Relaxed structures from a DFT study of C on As's site at the Ga core of the 30° Shockley partial in GaAs (F-43m)

They can include metastable forms and reference structures, such as a clean host or a free molecule. Learned potentials proposed many of the starting structures, and made any amorphous part.

The defect in the dipole's cell (As287CGa288, net moment 1 μB), relaxed in r2SCAN:
576
Lattice="21.4436 -19.6645 0.9696 20.3312 19.6645 -0.8532 0 0 16.0337" pbc="T T T"
As 12.494 9.41 -0.359
Ga 28.73 10.215 -0.289
As 17.198 6.136 -0.182
As 24.158 6.121 -0.151
Ga 26.467 6.933 -0.211
As 19.491 9.396 -0.164
As 26.431 9.385 -0.211
Ga 14.827 10.228 -0.239
Ga 21.809 10.206 -0.158
As 14.848 12.693 -0.218
Ga 24.117 13.475 -0.152
As 21.921 2.852 -0.066
Ga 17.267 3.684 -0.115
Ga 24.227 3.669 -0.09
Ga 19.521 6.943 -0.149
As 21.806 12.662 -0.124
Ga 17.184 13.495 -0.138
As 24.136 15.93 -0.078
As 17.242 15.951 -0.058
Ga 19.574 16.782 -0.026
As 12.972 -0.456 0.143
Ga 15.218 0.415 0.056
Ga 22.031 0.4 0.052
Ga 26.862 -2.853 0.246
Ga 12.989 -2.918 0.288
As 29.294 -6.934 0.405
As 31.649 -3.582 0.408
Ga 10.732 -6.307 0.468
Ga 31.621 -6.065 0.498
As 10.759 -3.897 0.476
As 8.396 -7.014 0.595
Ga 6.1 -2.905 0.718
Ga 34.004 -2.802 0.859
As 6.137 -0.429 0.858
Ga 3.897 0.441 0.963
As 41.2 -0.418 1.087
Ga 38.904 0.419 1.141
As 4.213 2.884 1.2
As 34.156 -0.367 1.262
Ga 6.576 3.686 1.266
As 6.633 6.145 1.368
As 32.167 2.984 1.549
Ga 34.467 3.73 1.495
As 34.516 6.18 1.518
Ga 8.978 6.931 1.557
Ga 29.939 6.938 1.625
Ga 11.326 10.256 1.619
As 11.428 2.81 1.684
As 13.69 6.133 1.723
As 29.906 9.393 1.674
As 9.581 -0.622 1.765
Ga 13.746 3.676 1.8
Ga 27.741 3.676 1.811
As 27.636 6.128 1.781
Ga 16.019 6.951 1.805
As 15.999 9.41 1.781
As 22.965 9.388 1.843
Ga 18.327 10.217 1.837
Ga 25.277 10.197 1.803
As 25.265 12.65 1.834
As 18.44 2.859 1.915
As 25.425 2.86 1.9
Ga 20.755 3.671 1.926
As 20.686 6.124 1.864
Ga 23.001 6.935 1.854
As 18.337 12.674 1.869
Ga 20.659 13.489 1.89
As 30.043 -0.405 1.966
Ga 25.52 0.409 2.025
As 20.704 15.945 1.97
Ga 23.022 16.774 1.955
As 16.283 -0.415 2.116
As 23.222 -0.418 2.058
Ga 11.766 0.396 2.076
Ga 18.583 0.41 2.075
As 18.682 -16.783 2.177
Ga 21.006 -15.959 2.159
As 21.093 -13.504 2.245
As 21.046 -3.684 2.192
Ga 16.411 -2.868 2.217
Ga 23.359 -2.869 2.196
Ga 16.482 -12.674 2.307
Ga 23.415 -12.687 2.258
As 16.498 -10.223 2.331
As 23.443 -10.23 2.288
Ga 18.805 -9.408 2.289
Ga 25.769 -9.416 2.333
As 18.789 -6.954 2.273
As 25.765 -6.958 2.308
Ga 14.157 -6.162 2.349
Ga 21.1 -6.138 2.258
As 14.119 -3.706 2.306
As 28.052 -3.679 2.29
Ga 30.369 -2.815 2.328
Ga 32.173 0.678 2.349
Ga 28.09 -6.135 2.381
Ga 9.557 -3.012 2.407
As 30.447 -10.257 2.485
Ga 11.877 -9.448 2.46
As 11.863 -7.004 2.493
As 32.792 -6.932 2.537
Ga 7.238 -6.207 2.614
As 7.252 -3.761 2.669
Ga 7.489 0.412 2.746
Ga 35.134 -6.147 2.754
As 35.191 -3.692 2.838
Ga 37.544 -2.887 2.931
As 2.821 -0.424 2.969
Ga 0.534 0.422 3.025
As 37.784 -0.434 3.137
Ga 35.504 0.374 3.225
As 7.79 2.827 3.26
As 35.606 2.858 3.451
Ga 33.385 6.984 3.545
Ga 10.167 3.587 3.609
Ga 31.095 3.829 3.62
As 10.161 6.073 3.595
As 31.061 6.245 3.66
Ga 12.491 6.933 3.701
As 12.493 9.408 3.651
Ga 28.753 10.196 3.702
As 14.932 2.856 3.849
As 28.854 2.856 3.833
As 17.193 6.131 3.827
Ga 26.481 6.938 3.794
As 19.491 9.396 3.844
As 26.441 9.39 3.793
Ga 14.826 10.222 3.776
As 14.845 12.685 3.803
As 21.942 2.856 3.935
Ga 17.261 3.675 3.899
Ga 24.253 3.669 3.903
As 24.173 6.122 3.854
Ga 19.517 6.94 3.86
Ga 21.811 10.209 3.851
As 21.816 12.668 3.883
Ga 17.178 13.49 3.879
Ga 24.132 13.484 3.855
As 24.178 15.945 3.928
Ga 28.922 0.381 3.994
As 17.231 15.946 3.969
Ga 19.56 16.776 3.991
As 19.777 -0.414 4.071
As 26.637 -0.422 4.069
Ga 15.061 0.411 4.089
Ga 22.074 0.405 4.056
As 22.161 -16.781 4.159
Ga 17.564 -15.962 4.22
Ga 24.496 -15.954 4.177
As 17.581 -3.688 4.219
As 24.533 -3.692 4.224
Ga 19.883 -2.867 4.188
As 12.735 -0.436 4.199
As 17.632 -13.504 4.292
As 24.575 -13.499 4.265
Ga 19.941 -12.684 4.259
Ga 26.909 -12.686 4.331
As 19.962 -10.227 4.29
Ga 15.349 -9.413 4.347
Ga 22.278 -9.411 4.289
As 15.329 -6.964 4.339
As 22.265 -6.956 4.272
Ga 17.632 -6.141 4.279
Ga 24.585 -6.145 4.297
Ga 12.942 -2.886 4.299
Ga 26.849 -2.866 4.259
As 13.051 -10.244 4.432
As 26.946 -10.224 4.351
As 29.296 -6.934 4.411
As 31.657 -3.583 4.403
Ga 29.281 -9.408 4.461
Ga 10.674 -6.147 4.484
Ga 31.626 -6.066 4.503
As 10.638 -3.666 4.499
As 8.392 -7.013 4.596
Ga 6.169 -2.908 4.722
Ga 34.037 -2.843 4.846
As 6.407 -0.441 4.817
Ga 32.26 0.663 4.842
Ga 4.079 0.415 4.935
As 41.149 -0.424 5.123
Ga 38.864 0.419 5.191
As 4.233 2.873 5.198
As 34.377 -0.43 5.252
Ga 6.585 3.676 5.259
As 6.641 6.138 5.365
Ga 34.508 3.759 5.474
As 34.535 6.197 5.536
As 32.226 2.986 5.617
Ga 8.982 6.93 5.559
Ga 11.325 10.258 5.627
As 11.385 2.786 5.715
As 13.677 6.116 5.736
Ga 29.918 6.987 5.698
As 29.899 9.426 5.709
Ga 13.725 3.652 5.817
Ga 27.694 3.679 5.828
As 27.629 6.133 5.799
Ga 16.011 6.94 5.816
As 15.996 9.4 5.792
As 22.968 9.384 5.849
Ga 18.326 10.21 5.845
Ga 25.28 10.19 5.811
As 25.261 12.641 5.846
As 18.454 2.861 5.919
As 25.397 2.854 5.926
Ga 20.772 3.672 5.931
As 20.691 6.124 5.87
Ga 23.006 6.93 5.859
As 18.34 12.668 5.878
Ga 20.662 13.487 5.895
As 30.262 -0.345 5.965
Ga 18.602 0.411 6.047
As 20.712 15.944 5.973
Ga 23.029 16.78 5.95
As 16.309 -0.418 6.063
As 23.215 -0.419 6.089
Ga 25.511 0.403 6.067
As 18.707 -16.783 6.211
Ga 21.022 -15.955 6.182
As 21.045 -3.684 6.208
Ga 16.415 -2.871 6.211
Ga 23.357 -2.87 6.21
As 21.095 -13.499 6.257
Ga 16.503 -12.664 6.313
Ga 23.415 -12.677 6.269
As 16.504 -10.215 6.345
As 23.447 -10.221 6.297
Ga 18.811 -9.403 6.3
Ga 25.774 -9.407 6.344
As 18.789 -6.95 6.288
As 25.775 -6.947 6.316
Ga 14.163 -6.162 6.344
Ga 21.101 -6.137 6.271
As 14.122 -3.709 6.285
As 28.078 -3.659 6.293
Ga 30.401 -2.779 6.32
Ga 11.626 0.384 6.272
Ga 11.882 -9.449 6.436
As 11.868 -7.006 6.434
Ga 28.103 -6.121 6.386
As 30.448 -10.258 6.491
As 32.787 -6.93 6.548
Ga 7.237 -6.233 6.63
Ga 9.524 -3.012 6.623
As 7.228 -3.787 6.713
Ga 35.128 -6.146 6.774
As 35.174 -3.686 6.87
As 2.861 -0.416 6.914
Ga 7.347 0.433 6.946
Ga 37.524 -2.875 6.953
Ga 0.569 0.423 6.991
As 37.708 -0.417 7.192
As 9.514 -0.617 7.253
Ga 35.422 0.46 7.295
As 7.752 2.853 7.286
As 35.596 2.911 7.471
Ga 10.145 3.605 7.63
As 10.152 6.085 7.606
Ga 33.383 6.996 7.565
Ga 31.105 3.731 7.69
As 31.083 6.179 7.679
Ga 12.487 6.936 7.709
As 12.492 9.411 7.658
Ga 28.739 10.196 7.737
As 17.2 6.136 7.834
Ga 26.472 6.929 7.814
As 26.435 9.38 7.808
Ga 14.827 10.223 7.786
As 14.849 12.687 7.814
Ga 29.048 0.449 7.95
As 14.953 2.854 7.853
As 28.837 2.887 7.853
Ga 17.269 3.684 7.9
Ga 24.249 3.668 7.933
As 24.164 6.119 7.869
Ga 19.522 6.942 7.867
As 19.492 9.396 7.852
Ga 21.811 10.205 7.857
As 21.807 12.661 7.892
Ga 17.184 13.493 7.884
Ga 24.119 13.473 7.864
As 24.137 15.929 7.938
As 21.937 2.853 7.954
As 17.242 15.949 7.971
Ga 19.575 16.781 7.997
As 19.736 -0.412 8.087
As 26.739 -0.407 8.061
Ga 15.216 0.415 8.072
Ga 22.041 0.401 8.073
As 22.174 -16.782 8.174
Ga 17.575 -15.955 8.241
Ga 24.507 -15.956 8.183
As 17.566 -3.682 8.23
As 24.548 -3.681 8.231
Ga 19.871 -2.864 8.198
As 12.97 -0.457 8.159
As 17.635 -13.498 8.307
As 24.58 -13.5 8.268
Ga 19.945 -12.68 8.272
Ga 26.915 -12.696 8.334
As 19.968 -10.224 8.3
Ga 22.283 -9.407 8.299
As 22.274 -6.951 8.28
Ga 17.622 -6.137 8.29
Ga 24.594 -6.136 8.304
Ga 12.989 -2.919 8.304
Ga 26.869 -2.857 8.26
As 13.032 -10.219 8.444
As 26.948 -10.23 8.358
Ga 15.34 -9.409 8.358
As 15.315 -6.957 8.351
As 29.292 -6.936 8.42
As 31.637 -3.583 8.416
Ga 29.28 -9.411 8.469
Ga 10.733 -6.31 8.485
Ga 31.62 -6.067 8.515
As 10.758 -3.899 8.492
As 8.4 -7.028 8.614
Ga 6.102 -2.908 8.733
Ga 33.993 -2.822 8.868
As 6.137 -0.431 8.874
Ga 3.898 0.441 8.981
As 41.207 -0.419 9.116
Ga 38.915 0.42 9.179
As 4.213 2.884 9.219
As 34.199 -0.374 9.268
Ga 6.576 3.687 9.283
As 6.633 6.145 9.386
Ga 34.508 3.754 9.524
As 34.526 6.197 9.555
Ga 8.979 6.931 9.575
Ga 11.326 10.257 9.636
As 11.427 2.81 9.699
As 13.69 6.133 9.739
Ga 29.935 6.946 9.719
As 29.906 9.398 9.722
As 9.582 -0.623 9.779
As 32.195 3.073 9.779
Ga 13.745 3.676 9.815
As 27.634 6.132 9.815
Ga 16.019 6.949 9.823
As 16.001 9.407 9.801
Ga 25.277 10.196 9.82
As 25.266 12.649 9.849
As 18.441 2.859 9.929
As 25.426 2.859 9.947
Ga 20.755 3.672 9.94
Ga 27.734 3.683 9.897
As 20.686 6.124 9.88
Ga 23.001 6.935 9.872
As 22.966 9.388 9.858
Ga 18.328 10.215 9.854
As 18.34 12.672 9.889
Ga 20.661 13.488 9.907
Ga 25.545 0.408 10.046
As 20.707 15.944 9.99
Ga 23.024 16.774 9.972
As 16.282 -0.414 10.132
As 23.24 -0.415 10.076
As 30.089 -0.395 10.06
Ga 11.765 0.396 10.092
Ga 18.581 0.41 10.089
As 18.694 -16.783 10.238
Ga 21.015 -15.958 10.197
As 21.051 -3.681 10.211
Ga 16.411 -2.868 10.235
Ga 23.365 -2.866 10.215
Ga 32.223 0.709 10.234
As 21.096 -13.502 10.268
Ga 16.494 -12.665 10.326
Ga 23.418 -12.685 10.278
As 16.503 -10.216 10.35
As 23.446 -10.227 10.307
Ga 18.81 -9.403 10.306
As 25.769 -6.953 10.326
As 18.792 -6.95 10.291
Ga 21.104 -6.135 10.276
As 14.118 -3.706 10.324
As 28.06 -3.671 10.309
Ga 25.771 -9.412 10.351
Ga 14.157 -6.161 10.369
Ga 28.095 -6.13 10.397
Ga 9.557 -3.012 10.423
Ga 30.386 -2.827 10.357
As 30.447 -10.256 10.503
Ga 11.878 -9.447 10.483
As 11.863 -7.003 10.511
As 32.789 -6.929 10.556
Ga 7.239 -6.209 10.628
As 7.253 -3.762 10.683
Ga 35.128 -6.134 10.778
Ga 7.491 0.412 10.761
As 35.171 -3.669 10.87
Ga 37.531 -2.88 10.952
As 2.826 -0.425 10.99
Ga 0.541 0.422 11.05
As 37.756 -0.425 11.164
Ga 35.49 0.437 11.246
As 7.793 2.827 11.275
As 35.539 2.893 11.535
Ga 10.169 3.587 11.625
As 10.162 6.073 11.611
Ga 33.373 6.989 11.591
As 31.074 6.19 11.731
Ga 12.492 6.933 11.717
As 12.494 9.409 11.667
Ga 28.745 10.213 11.733
As 17.192 6.128 11.844
Ga 26.475 6.943 11.827
As 26.438 9.395 11.814
Ga 14.825 10.226 11.793
As 14.844 12.691 11.82
As 14.93 2.856 11.864
As 28.906 2.892 11.905
Ga 17.258 3.674 11.913
Ga 24.233 3.671 11.931
As 24.167 6.124 11.874
Ga 19.516 6.94 11.876
As 19.492 9.395 11.86
Ga 21.811 10.209 11.867
As 21.818 12.667 11.899
Ga 17.178 13.494 11.894
Ga 24.133 13.485 11.871
As 24.181 15.945 11.944
As 21.928 2.855 11.954
Ga 31.23 3.757 12.003
As 17.228 15.951 11.984
Ga 19.558 16.777 12.007
As 19.772 -0.416 12.084
As 26.657 -0.415 12.096
Ga 15.06 0.411 12.105
Ga 22.068 0.404 12.065
Ga 28.931 0.436 12.058
As 22.172 -16.782 12.188
Ga 24.503 -15.953 12.199
As 17.58 -3.69 12.235
As 24.541 -3.686 12.243
Ga 19.882 -2.868 12.204
As 12.734 -0.435 12.215
Ga 17.523 -15.961 12.267
As 17.625 -13.506 12.315
As 24.578 -13.497 12.285
Ga 19.937 -12.685 12.281
Ga 26.911 -12.685 12.349
As 19.96 -10.228 12.309
Ga 22.277 -9.41 12.307
As 22.267 -6.954 12.289
Ga 17.631 -6.143 12.297
Ga 24.589 -6.14 12.316
Ga 12.942 -2.885 12.316
Ga 26.861 -2.859 12.282
As 26.947 -10.222 12.369
Ga 15.347 -9.416 12.368
As 15.328 -6.966 12.357
As 29.294 -6.932 12.43
As 31.641 -3.591 12.429
As 13.049 -10.242 12.453
Ga 29.28 -9.407 12.48
Ga 10.673 -6.144 12.502
Ga 31.624 -6.075 12.526
As 10.638 -3.663 12.515
As 8.388 -7.001 12.617
Ga 6.17 -2.906 12.736
As 6.412 -0.44 12.833
Ga 33.982 -2.793 12.859
Ga 4.085 0.415 12.953
As 41.139 -0.422 13.14
As 34.246 -0.333 13.23
Ga 38.852 0.423 13.21
Ga 32.219 1.058 13.234
As 4.242 2.873 13.217
Ga 6.592 3.676 13.276
As 6.644 6.139 13.382
Ga 34.141 3.658 13.53
C 32.224 3.025 13.604
As 34.485 6.12 13.559
Ga 8.984 6.931 13.576
Ga 11.328 10.257 13.644
As 11.386 2.787 13.732
Ga 29.928 6.999 13.731
As 29.894 9.436 13.729
Ga 13.726 3.652 13.834
As 13.678 6.116 13.752
As 27.632 6.135 13.818
Ga 16.011 6.939 13.831
As 15.998 9.4 13.806
Ga 25.275 10.194 13.83
As 18.445 2.859 13.935
As 25.38 2.856 13.945
Ga 20.758 3.672 13.947
Ga 27.678 3.674 13.87
As 20.686 6.124 13.887
Ga 23 6.933 13.877
As 22.964 9.386 13.867
Ga 18.326 10.211 13.86
As 25.259 12.645 13.864
As 18.342 12.668 13.892
Ga 20.663 13.487 13.911
As 30.266 -0.286 14.021
As 20.714 15.944 13.987
Ga 23.031 16.78 13.965
As 16.306 -0.419 14.079
As 23.196 -0.424 14.097
Ga 18.598 0.41 14.061
Ga 25.484 0.405 14.076
As 18.698 -16.782 14.233
Ga 21.017 -15.953 14.201
As 21.04 -3.691 14.224
Ga 16.413 -2.872 14.228
Ga 23.351 -2.874 14.226
As 21.094 -13.498 14.275
Ga 16.456 -12.712 14.332
Ga 23.415 -12.674 14.287
As 23.45 -10.217 14.314
Ga 18.792 -9.422 14.317
As 18.78 -6.965 14.304
As 25.783 -6.936 14.335
Ga 21.093 -6.146 14.287
As 14.121 -3.709 14.301
As 28.098 -3.63 14.317
Ga 11.627 0.385 14.289
As 16.483 -10.249 14.362
Ga 25.777 -9.399 14.361
Ga 14.162 -6.162 14.362
Ga 28.114 -6.101 14.407
Ga 30.433 -2.748 14.359
As 30.449 -10.257 14.508
Ga 11.878 -9.445 14.457
As 11.866 -7.003 14.451
As 32.789 -6.93 14.567
Ga 7.232 -6.221 14.648
Ga 9.524 -3.01 14.641
As 7.227 -3.778 14.73
Ga 35.122 -6.12 14.778
As 35.157 -3.65 14.869
As 2.862 -0.417 14.928
Ga 37.515 -2.866 14.962
Ga 0.571 0.422 15.002
Ga 7.349 0.433 14.963
As 37.665 -0.407 15.194
As 9.516 -0.615 15.272
Ga 35.366 0.469 15.32
As 7.755 2.853 15.304
Ga 31.285 3.589 15.331
As 35.506 2.918 15.444
Ga 10.147 3.605 15.648
As 10.154 6.085 15.623
As 31.097 6.082 15.647
Ga 33.355 6.989 15.562
Ga 12.489 6.936 15.726
As 28.924 2.904 15.818
As 14.952 2.854 15.871
Ga 28.969 0.468 15.961
As 19.729 -0.415 16.102
As 26.687 -0.408 16.067
As 22.18 -16.783 16.184
Ga 17.506 -15.958 16.228
Ga 24.511 -15.955 16.196
As 17.563 -3.687 16.246
As 24.543 -3.684 16.247
Ga 19.867 -2.867 16.214
As 17.619 -13.505 16.32
As 24.582 -13.5 16.283
Ga 19.932 -12.687 16.286
Ga 26.917 -12.695 16.35
As 19.96 -10.23 16.315
Ga 22.277 -9.411 16.315
As 22.27 -6.955 16.296
Ga 17.617 -6.142 16.306
Ga 24.59 -6.139 16.321
As 26.949 -10.23 16.375
Ga 15.332 -9.418 16.372
As 15.312 -6.964 16.366
As 13.026 -10.225 16.459
Ga 29.281 -9.409 16.485
